Relaxed structures: Fm-3m Li2Te(111) on Pnma PbBr2(001)

2 cells of Li2Te(111) on 1 of PbBr2(001), with [10-1] along [010]; the film is strained by +3.2% and +0.9% in the plane and −0.8% along its normal. The learned potential PET-MAD placed the film on the substrate, for up to three pairs of terminations. DFT then relaxed up to 6 Å on each side of the interface, with the rest of the substrate held and the rest of the film rigid, and the same atoms of each slab alone.

The interface (16 Br, 20 Li, 8 Pb and 10 Te atoms), relaxed in r2SCAN+rVV10:
54
Lattice="4.7317 0 0 0 8.0107 0 0 0 50.4" pbc="T T F"
Br 3.554 7.851 7.244
Br 1.181 2.741 7.889
Pb 1.187 6.066 8.181
Pb 3.544 1.814 9.493
Br 3.555 4.969 9.664
Br 1.183 7.788 10.446
Br 1.183 3.863 12.135
Pb 3.549 5.88 12.818
Br 3.549 1.139 12.939
Br 1.183 6.871 14.439
Pb 1.183 2.13 14.56
Br 3.549 4.148 15.243
Br 3.549 0.142 16.923
Pb 1.183 6.136 17.605
Br 1.183 2.866 17.727
Br 3.549 5.145 19.226
Pb 3.549 1.875 19.347
Br 1.185 7.856 20.008
Br 1.189 3.928 21.701
Br 3.556 1.012 22.45
Pb 3.549 5.884 22.368
Pb 1.194 2.007 24.139
Br 1.192 6.832 24.245
Br 3.558 3.898 24.643
Li 1.212 7.159 26.797
Li 3.576 3.476 27.092
Te 1.21 1.989 27.563
Te 3.578 6.068 27.874
Li 3.578 0.673 28.618
Li 1.212 4.775 28.699
Li 1.213 2.042 30.504
Li 3.579 6.066 30.592
Te 3.579 0.753 31.442
Te 1.213 4.709 31.479
Li 3.579 3.409 32.374
Li 1.213 7.415 32.374
Li 3.581 0.731 34.25
Li 1.215 4.737 34.25
Te 3.58 3.405 35.17
Te 1.214 7.411 35.17
Li 1.213 2.074 36.089
Li 3.579 6.079 36.089
Li 3.581 3.401 37.966
Li 1.215 7.407 37.966
Te 1.214 2.07 38.885
Te 3.58 6.076 38.885
Li 3.576 0.746 39.798
Li 1.211 4.751 39.798
Li 1.226 2.07 41.662
Li 3.591 6.075 41.662
Te 3.585 0.742 42.6
Te 1.219 4.747 42.6
Li 3.586 3.42 43.215
Li 1.22 7.425 43.215

The strained slab of Fm-3m Li2Te(111) alone (20 Li and 10 Te atoms), relaxed in r2SCAN+rVV10:
30
Lattice="4.7317 0 0 0 8.0107 0 0 0 30.24" pbc="T T F"
Li 3.591 3.38 7.106
Li 1.226 7.391 7.092
Te 1.225 2.057 7.707
Te 3.592 6.061 7.706
Li 3.596 0.719 8.643
Li 1.228 4.734 8.647
Li 1.217 2.052 10.504
Li 3.585 6.059 10.501
Te 3.585 0.726 11.423
Te 1.218 4.732 11.423
Li 3.584 3.409 12.307
Li 1.218 7.415 12.307
Li 3.587 0.732 14.183
Li 1.221 4.737 14.183
Te 3.585 3.406 15.103
Te 1.219 7.411 15.103
Li 1.218 2.074 16.022
Li 3.584 6.08 16.022
Li 3.587 3.402 17.898
Li 1.221 7.407 17.898
Te 1.219 2.071 18.818
Te 3.585 6.076 18.818
Li 3.582 0.746 19.73
Li 1.216 4.751 19.73
Li 1.231 2.07 21.594
Li 3.597 6.075 21.594
Te 3.591 0.742 22.533
Te 1.225 4.747 22.533
Li 3.592 3.42 23.148
Li 1.226 7.425 23.148
